Relaxed structures: P63/mmc YSF(10-10) on Pm-3m PbTiO3(110)

1 cell of YSF(10-10) on 3 of PbTiO3(110), with [1-210] along [001]; the film is strained by −0.2% and −2.4% in the plane and +1.5% along its normal. The learned potential PET-MAD placed the film on the substrate, for up to three pairs of terminations. DFT then relaxed up to 6 Å on each side of the interface, with the rest of the substrate held and the rest of the film rigid, and the same atoms of each slab alone.

The interface (24 F, 63 O, 21 Pb, 24 S, 21 Ti and 24 Y atoms), relaxed in r2SCAN+rVV10:
177
Lattice="3.9296 0 0 0 16.6718 0 0 0 56" pbc="T T F"
O 1.977 3.833 7.236
O 1.977 9.391 7.236
O 1.977 14.948 7.236
Pb 0.018 4.952 7.694
Pb 0.018 10.509 7.694
Pb 0.018 16.067 7.694
O 0.009 2.857 8.69
O 0.009 8.415 8.69
O 0.009 13.972 8.69
Ti 1.98 2.837 8.869
Ti 1.98 8.394 8.869
Ti 1.98 13.952 8.869
O 1.974 1.226 9.846
O 1.974 6.783 9.846
O 1.974 12.34 9.846
O 1.962 4.083 10.142
O 1.962 9.64 10.142
O 1.962 15.197 10.142
Ti 2.053 0.149 11.345
Ti 2.053 5.706 11.345
Ti 2.053 11.263 11.345
O 3.922 5.512 11.484
O 3.922 11.069 11.484
O 3.922 16.626 11.484
Pb 0.044 3.034 11.562
Pb 0.044 8.591 11.562
Pb 0.044 14.148 11.562
O 1.965 1.389 12.804
O 1.965 4.168 12.804
O 1.965 6.947 12.804
O 1.965 9.725 12.804
O 1.965 12.504 12.804
O 1.965 15.282 12.804
Pb 0 0 14.193
O 0 2.779 14.193
Ti 1.965 2.779 14.193
Pb 0 5.557 14.193
O 0 8.336 14.193
Ti 1.965 8.336 14.193
Pb 0 11.114 14.193
O 0 13.893 14.193
Ti 1.965 13.893 14.193
O 1.965 1.389 15.583
O 1.965 4.168 15.583
O 1.965 6.947 15.583
O 1.965 9.725 15.583
O 1.965 12.504 15.583
O 1.965 15.282 15.583
O 0 0 16.972
Ti 1.965 0 16.972
Pb 0 2.779 16.972
O 0 5.557 16.972
Ti 1.965 5.557 16.972
Pb 0 8.336 16.972
O 0 11.114 16.972
Ti 1.965 11.114 16.972
Pb 0 13.893 16.972
O 1.965 1.389 18.361
O 1.965 4.168 18.361
O 1.965 6.947 18.361
O 1.965 9.725 18.361
O 1.965 12.504 18.361
O 1.965 15.282 18.361
Pb 0 0 19.751
O 0 2.779 19.751
Ti 1.965 2.779 19.751
Pb 0 5.557 19.751
O 0 8.336 19.751
Ti 1.965 8.336 19.751
Pb 0 11.114 19.751
O 0 13.893 19.751
Ti 1.965 13.893 19.751
O 1.956 4.058 21.144
O 1.949 6.882 21.073
O 1.943 9.738 21.094
O 1.963 1.345 21.207
O 1.951 12.545 21.181
O 1.96 15.305 21.178
O 3.919 5.436 22.419
O 3.912 11.104 22.45
Ti 1.981 0.037 22.534
Pb 0.01 3.008 22.464
Ti 1.982 5.654 22.547
Ti 2.024 11.113 22.498
Pb 0.078 8.367 22.569
Pb 0.031 13.921 22.564
O 3.925 16.638 22.702
O 1.934 6.93 23.777
O 1.943 9.607 23.779
O 1.959 4.071 23.89
O 1.958 15.218 23.951
O 1.961 12.255 24.084
O 1.96 1.156 24.218
O 0.001 13.652 25.082
Pb 0.005 0.15 25.193
Ti 2.033 8.421 25.244
Ti 1.979 13.913 25.241
O 3.925 2.532 25.346
Ti 1.967 2.922 25.27
O 3.917 8.231 25.332
Pb 0.026 11.229 25.269
Pb 0.003 5.544 25.838
F 1.955 6.806 26.344
O 1.947 9.474 26.693
O 1.957 3.899 26.794
O 1.963 14.393 26.927
Y 0 8.972 28.006
S 3.923 11.695 27.973
S 3.922 6.237 28.384
Y 1.958 13.317 28.847
F 1.959 0.687 29.036
Y 1.958 4.548 28.98
F 1.962 8.596 29.071
S 3.923 3.218 30.243
F 3.924 9.3 30.223
S 3.923 14.569 30.194
Y 3.924 0.554 30.304
S 1.96 6.159 31.339
S 1.959 11.676 31.293
F 1.959 0.201 31.435
Y 1.959 8.915 31.402
F 3.924 0.932 32.534
Y 3.925 4.78 32.55
F 3.923 8.693 32.514
Y 3.924 13.064 32.51
Y 1.96 0.599 33.728
S 1.961 3.327 33.744
F 1.959 8.937 33.729
S 1.959 14.543 33.745
F 3.925 0.598 34.898
S 3.923 6.207 34.879
Y 3.924 8.935 34.899
S 3.927 11.663 34.879
F 1.96 0.601 36.094
Y 1.96 4.767 36.08
F 1.959 8.934 36.07
Y 1.959 13.103 36.081
Y 3.924 0.599 37.265
S 3.926 3.327 37.282
F 3.924 8.937 37.266
S 3.924 14.543 37.283
F 1.96 0.598 38.435
S 1.958 6.207 38.416
Y 1.959 8.935 38.437
S 1.962 11.663 38.417
F 3.925 0.601 39.632
Y 3.925 4.767 39.618
F 3.924 8.934 39.607
Y 3.924 13.103 39.619
Y 1.96 0.599 40.803
S 1.961 3.327 40.819
F 1.959 8.937 40.804
S 1.959 14.543 40.82
F 3.925 0.598 41.973
S 3.923 6.207 41.954
Y 3.924 8.935 41.974
S 3.927 11.663 41.954
F 1.959 0.557 43.247
Y 1.961 4.856 43.18
F 1.961 8.557 43.202
Y 1.962 13.042 43.173
S 3.926 14.615 44.079
F 3.927 9.513 44.203
Y 3.923 0.617 44.333
S 3.926 3.344 44.276
Y 1.96 9.11 45.423
F 1.961 0.995 45.619
S 1.962 6.289 45.581
S 1.963 11.907 45.679
F 3.926 16.364 46.468
Y 3.929 4.603 46.624
F 3.925 8.965 46.574
Y 3.925 13.754 46.617
Y 1.958 0.531 47.799
S 1.965 3.356 47.85
S 1.96 14.528 48.181
F 3.924 0.75 48.775

The strained slab of P63/mmc YSF(10-10) alone (24 F, 24 S and 24 Y atoms), relaxed in r2SCAN+rVV10:
72
Lattice="3.9296 0 0 0 16.6718 0 0 0 35.84" pbc="T T F"
F 1.953 8.753 7.011
S 3.923 11.65 7.601
S 3.921 6.173 7.949
Y 3.917 8.972 7.99
Y 1.957 4.895 9.14
F 1.958 0.542 9.226
Y 1.958 12.433 9.154
F 1.96 9.78 9.304
S 3.922 14.272 10.108
S 3.922 3.221 10.2
F 3.924 8.525 10.174
Y 3.921 0.389 10.361
S 1.958 6.159 11.485
Y 1.957 8.88 11.455
F 1.957 16.666 11.58
S 1.957 11.555 11.689
F 3.922 8.934 12.539
F 3.922 0.935 12.579
Y 3.923 4.646 12.587
Y 3.922 13.134 12.596
Y 1.957 0.569 13.8
S 1.958 3.297 13.816
F 1.956 8.906 13.801
S 1.956 14.513 13.817
F 3.922 0.567 14.97
S 3.921 6.177 14.951
Y 3.921 8.905 14.971
S 3.924 11.633 14.951
F 1.956 8.904 16.142
F 1.957 0.571 16.166
Y 1.958 4.737 16.152
Y 1.956 13.073 16.153
Y 3.922 0.569 17.337
F 3.921 8.906 17.338
S 3.923 3.297 17.354
S 3.921 14.513 17.355
F 1.957 0.567 18.507
S 1.956 6.177 18.488
Y 1.956 8.905 18.509
S 1.959 11.633 18.489
F 3.922 0.571 19.704
Y 3.922 4.737 19.69
F 3.921 8.904 19.679
Y 3.921 13.073 19.691
Y 1.957 0.569 20.875
S 1.958 3.297 20.892
F 1.956 8.906 20.876
S 1.956 14.513 20.892
F 3.922 0.567 22.045
S 3.921 6.177 22.026
Y 3.921 8.905 22.046
S 3.924 11.633 22.026
Y 1.959 13.012 23.245
F 1.957 0.527 23.319
Y 1.959 4.826 23.252
F 1.958 8.527 23.274
S 3.924 14.585 24.151
S 3.924 3.313 24.348
F 3.924 9.482 24.275
Y 3.92 0.586 24.405
Y 1.957 9.079 25.495
F 1.959 0.965 25.691
S 1.959 6.258 25.653
S 1.96 11.876 25.751
F 3.924 16.333 26.54
F 3.922 8.934 26.646
Y 3.926 4.573 26.696
Y 3.922 13.724 26.69
Y 1.955 0.501 27.871
S 1.963 3.326 27.922
S 1.958 14.498 28.253
F 3.922 0.72 28.847
